Relaxed crystal structures

Li2SrCrN3 (Pbca), relaxed in r2SCAN:
{"group": "Pbca", "cell": {"a": 7.322, "b": 10.484, "c": 9.085}, "sites": [["Li", "8c", 0.0953, 0.2204, 0.1154], ["Li", "8c", 0.2096, 0.1841, 0.3779], ["Sr", "8c", 0.0833, 0.5828, 0.6904], ["Cr", "8c", 0.1043, 0.5823, 0.0479], ["N", "8c", 0.0723, 0.6548, 0.2166], ["N", "8c", 0.103, 0.0956, 0.5672], ["N", "8c", 0.2099, 0.1275, 0.951]]}
